Relaxed surfaces of Sr2MgIn3 (Fmmm)

Miller indices refer to the conventional cell with roughly a = 8.0 Å, b = 10.3 Å, c = 17.8 Å. A slab's termination, or an adsorbate's site, needn't be the most stable one. Unless it was free, the lattice is the bulk crystal's, which may come from another functional.

A (110) slab (24 In, 8 Mg and 16 Sr atoms), relaxed in r2SCAN+rVV10 with the first 18 atoms held:
48
Lattice="6.4592 0 0 0 17.5329 0 0 0 27.9834" pbc="T T F"
Sr 3.752 0 12.424
In 0.523 1.471 12.416
In 0.515 7.296 12.422
Sr 3.744 8.766 12.414
In 0.515 10.237 12.422
In 0.523 16.062 12.416
Mg 4.998 2.935 13.992
Sr 1.768 4.383 13.992
In 4.998 5.83 13.992
In 4.998 11.703 13.992
Sr 1.768 13.15 13.992
Mg 4.998 14.598 13.992
Sr 6.243 0 15.56
In 3.014 1.471 15.568
In 3.022 7.296 15.562
Sr 6.251 8.766 15.57
In 3.022 10.237 15.562
In 3.014 16.062 15.568
Sr 3.582 4.547 7.663
In 0.465 5.858 8.058
Mg 0.409 2.986 8.169
Sr 1.539 8.919 9.109
Sr 1.436 17.281 9.252
In 4.71 1.465 9.439
In 4.815 7.287 9.493
In 4.975 10.2 9.641
In 4.832 16.057 9.577
In 2.369 2.915 10.555
Mg 2.348 5.871 10.609
Sr 5.985 13.184 10.637
Sr 5.605 4.367 11.012
Mg 2.844 11.702 11.087
In 2.796 14.589 11.108
In 0.741 2.944 16.876
Mg 0.693 5.831 16.897
Sr 4.391 13.166 16.972
Sr 4.011 4.349 17.346
Mg 1.189 11.662 17.374
In 1.167 14.618 17.429
In 5.021 7.333 18.343
In 5.164 1.476 18.406
In 5.181 10.246 18.49
In 5.285 16.068 18.544
Sr 2.101 0.252 18.731
Sr 1.998 8.614 18.874
Mg 3.127 14.547 19.814
In 3.072 11.675 19.926
Sr 6.414 12.986 20.32

A (135) slab (30 In, 10 Mg and 20 Sr atoms), relaxed in r2SCAN+rVV10 with the first 24 atoms held:
60
Lattice="12.9227 0 0 5.5149 11.8506 0 0 0 27.7883" pbc="T T F"
Mg 10.421 1.395 11.947
In 3.973 1.391 11.965
Sr 3.241 4.858 12.147
Sr 9.698 4.854 12.149
In 15.42 8.323 12.34
In 8.976 8.312 12.353
In 6.994 10.312 13.122
In 13.437 10.322 13.109
Sr 7.2 1.93 13.313
Sr 13.658 1.925 13.314
Mg 6.477 5.389 13.515
In 12.925 5.393 13.497
In 4.492 7.394 14.292
Mg 10.94 7.398 14.273
Sr 10.217 10.857 14.476
Sr 16.682 10.862 14.474
In 3.98 2.465 14.679
In 10.423 2.475 14.667
In 8.441 4.475 15.436
In 14.921 4.464 15.448
Sr 7.719 7.933 15.639
Sr 14.176 7.929 15.641
Mg 6.996 11.392 15.841
In 13.444 11.396 15.823
Sr 5.359 1.55 8.532
In 11.546 5.772 8.534
Mg 8.763 4.649 8.694
In 10.972 9.581 8.742
Sr 11.708 2.114 8.755
In 4.137 4.694 8.884
Mg 14.669 6.305 9.261
In 9.079 7.464 9.514
In 2.161 2.47 9.775
Sr 14.625 10.541 9.766
Sr 7.958 10.844 9.835
In 8.377 2.043 9.973
In 6.373 4.128 10.745
Sr 5.663 7.644 10.72
In 12.926 4.305 10.84
In 17.709 10.998 11.116
Sr 12.247 7.751 11.235
Mg 11.448 11.211 11.189
Mg 5.97 1.576 16.599
Sr 5.17 5.036 16.553
In 12.632 1.789 16.672
In 4.492 8.482 16.948
In 11.045 8.659 17.044
Sr 11.754 5.143 17.068
In 9.041 10.744 17.815
Sr 9.459 1.943 17.953
Sr 2.792 2.246 18.023
In 15.257 10.317 18.013
In 8.339 5.323 18.274
Mg 15.671 6.482 18.528
In 13.28 8.093 18.905
In 6.446 3.206 19.046
Sr 5.71 10.673 19.033
Mg 8.655 8.138 19.094
In 5.871 7.015 19.254
Sr 12.058 11.237 19.256

A (110) slab (24 In, 8 Mg and 16 Sr atoms), relaxed in r2SCAN+rVV10 with the first 18 atoms held:
48
Lattice="6.4592 0 0 0 17.5329 0 0 0 27.9896" pbc="T T F"
In 2.499 2.936 12.422
Sr 5.729 4.383 12.422
Mg 2.499 5.831 12.422
Mg 2.499 11.702 12.422
Sr 5.729 13.15 12.422
In 2.499 14.596 12.422
Sr 3.752 0 14
In 0.523 1.471 13.992
In 0.515 7.296 13.998
Sr 3.744 8.766 13.99
In 0.515 10.237 13.998
In 0.523 16.062 13.992
Mg 4.998 2.935 15.568
Sr 1.768 4.383 15.568
In 4.998 5.83 15.568
In 4.998 11.703 15.568
Sr 1.768 13.15 15.568
Mg 4.998 14.598 15.568
Sr 5.535 0 7.704
In 2.435 1.439 8.149
In 2.435 16.094 8.149
Sr 3.465 4.582 9.13
Sr 3.465 12.951 9.13
Mg 0.301 2.972 9.412
Mg 0.301 14.561 9.412
In 0.408 5.846 9.619
In 0.408 11.687 9.619
In 4.379 1.503 10.634
In 4.379 16.03 10.634
Sr 1.553 8.766 10.678
Sr 1.11 0 11.028
In 4.845 7.299 11.171
In 4.845 10.234 11.171
In 2.652 1.468 16.818
In 2.652 16.065 16.818
Sr 6.387 8.766 16.962
Sr 5.944 0 17.312
In 3.118 7.263 17.355
In 3.118 10.269 17.355
In 0.63 2.921 18.37
In 0.63 14.612 18.37
Mg 0.737 5.795 18.578
Mg 0.737 11.738 18.578
Sr 4.032 4.184 18.859
Sr 4.032 13.349 18.859
In 5.062 7.328 19.84
In 5.062 10.205 19.84
Sr 1.962 8.766 20.285

A (100) slab (18 In, 6 Mg and 12 Sr atoms), relaxed in r2SCAN+rVV10 with the first 16 atoms held:
36
Lattice="10.1153 0 0 -5.0576 8.7665 0 0 0 27.4657" pbc="T T F"
Sr 0 0 11.73
Sr 5.058 0 11.718
Sr -2.529 4.383 11.724
Sr 2.529 4.383 11.724
In 2.534 1.471 13.733
In 7.582 1.471 13.733
Mg 0 2.935 13.733
In 5.058 2.936 13.733
In 0 5.83 13.733
Mg 5.058 5.831 13.733
In -2.524 7.296 13.733
In 2.524 7.296 13.733
Sr 0 0 15.735
Sr 5.058 0 15.748
Sr -2.529 4.383 15.742
Sr 2.529 4.383 15.742
Sr 0 0 7.948
Sr -2.529 4.383 7.912
In 0.012 2.957 9.731
In 5.046 5.81 9.731
In 7.575 1.473 9.825
Mg 4.991 2.891 9.807
Mg 0.067 5.876 9.807
In -2.517 7.293 9.825
In 2.505 1.459 9.997
In 2.553 7.307 9.997
In 2.505 1.459 17.469
In 2.553 7.307 17.469
In 7.575 1.473 17.641
In -2.517 7.293 17.641
Mg 4.991 2.891 17.658
In 0.012 2.957 17.734
In 5.046 5.81 17.734
Mg 0.067 5.876 17.658
Sr 0 0 19.517
Sr -2.529 4.383 19.554

A (151) slab (36 In, 12 Mg and 24 Sr atoms), relaxed in r2SCAN+rVV10 with the first 30 atoms held:
72
Lattice="9.6432 0 0 -1.2741 18.9491 0 0 0 27.4273" pbc="T T F"
In 6.633 0.444 11.599
In 6.017 9.91 11.607
Sr 2.508 9.324 11.769
Sr 1.874 18.804 11.768
Mg 8.649 8.748 11.929
In 8.032 18.212 11.926
Mg 4.342 6.391 12.581
In 3.685 15.876 12.584
Sr 0.84 5.815 12.741
Sr 0.2 15.284 12.742
In 6.974 5.229 12.903
In 6.358 14.695 12.911
In 2.011 12.354 13.549
In 2.67 2.871 13.556
Sr 8.804 2.284 13.719
Sr 8.169 11.764 13.717
Mg 5.301 1.708 13.878
In 4.685 11.173 13.876
In 0.337 8.836 14.533
Mg -0.28 18.3 14.531
Sr 6.495 8.245 14.692
Sr 5.861 17.725 14.691
In 3.011 7.655 14.86
In 2.352 17.138 14.853
In 8.306 5.314 15.499
In 7.691 14.78 15.506
Sr 4.822 4.725 15.667
Sr 4.182 14.194 15.669
In 1.337 4.133 15.826
Mg 0.679 13.618 15.828
In 6.444 12.975 7.91
In 3.779 13.951 7.917
Sr 0.142 14.124 8.038
In 2.192 11.395 8.478
Sr 8.545 10.254 8.596
Mg 2.586 0.821 8.75
In 4.992 10.503 8.86
In 5.348 0.007 9.026
Sr 8.644 1.196 8.958
In -0.24 17.275 9.426
Sr 6.223 7.047 9.643
Mg 2.582 16.276 9.623
In 0.085 7.065 9.676
Sr 6.124 16.242 9.655
In 2.764 5.935 9.994
In 8.33 4.313 10.422
Sr 4.947 3.285 10.559
In 1.459 3.069 10.709
Mg 7.435 12.928 10.679
In 0.598 12.081 10.969
Sr 4.021 12.969 11.057
Sr 3.273 1.084 16.44
In 6.749 1.979 16.383
In 9.495 0.948 16.713
Sr 2.389 10.766 16.821
Mg 5.901 10.848 16.828
In 8.696 9.906 16.982
In 4.421 8.073 17.417
Sr 1.115 7.097 17.638
Mg 7.211 7.273 17.737
In 3.518 16.866 17.732
Sr -0.008 16.771 17.836
In 6.301 15.7 17.992
In 2.073 14.1 18.428
Mg 2.525 3.532 18.605
Sr 8.276 12.939 18.616
Sr 8.517 3.736 18.657
In 4.753 13.045 18.657
In 5.283 2.575 18.866
Sr 6.088 18.819 19.322
In 0.969 1.096 19.408
Mg 3.687 0.18 19.602

A (121) slab (30 In, 10 Mg and 20 Sr atoms), relaxed in r2SCAN+rVV10 with the first 22 atoms held:
60
Lattice="9.6432 0 0 -2.9479 17.7694 0 0 0 26.5012" pbc="T T F"
Mg 5.301 6.64 11.515
In -0.996 15.525 11.515
In 4.959 1.699 11.866
In -1.337 10.578 11.858
Sr 1.474 1.192 12.211
Sr 4.822 10.077 12.211
In 7.632 0.691 12.564
In 1.337 9.57 12.556
Mg 0.995 4.629 12.907
In 4.343 13.513 12.907
Sr 7.135 4.138 13.247
Sr 0.834 13.013 13.254
In 3.626 3.637 13.594
Mg 6.975 12.522 13.594
In 6.633 7.581 13.945
In 0.337 16.46 13.937
Sr 3.148 7.074 14.29
Sr 6.495 15.959 14.29
In -0.337 6.573 14.643
In 3.011 15.452 14.635
In 8.965 1.626 14.987
Mg 2.668 10.511 14.986
Sr -1.643 15.948 7.896
In 1.844 15.915 8.121
In 4.552 15.125 8.584
Sr 6.991 1.041 8.893
In 0.711 1.298 8.937
Mg 4.153 9.858 9.085
Sr 0.605 10.282 9.111
Mg 3.459 0.492 9.501
In 6.929 9.231 9.609
In 0.316 13.671 9.599
Sr 2.94 4.225 9.951
In 6.294 4.192 10.013
Sr 6.582 12.857 10.001
In 3.088 12.726 10.184
In 9.086 3.35 10.586
In 2.622 7.702 10.632
Mg 6.037 16.557 10.731
Sr -0.77 6.947 11.03
Sr 2.543 16.035 11.373
Sr 5.427 1.115 15.129
Sr -0.904 10.204 15.471
Mg 1.933 0.594 15.77
In 5.348 9.449 15.869
In -1.116 13.801 15.915
In 4.882 4.425 16.317
Sr 1.387 4.294 16.5
In 1.676 12.959 16.488
Sr 5.029 12.926 16.55
In 7.654 3.48 16.902
In 1.041 7.92 16.893
Mg 4.511 16.659 17.001
Sr 7.364 6.869 17.39
Mg 3.816 7.292 17.416
In -2.385 15.853 17.564
Sr 0.978 16.11 17.608
In 3.417 2.026 17.917
In 6.126 1.236 18.381
Sr -0.03 1.202 18.605
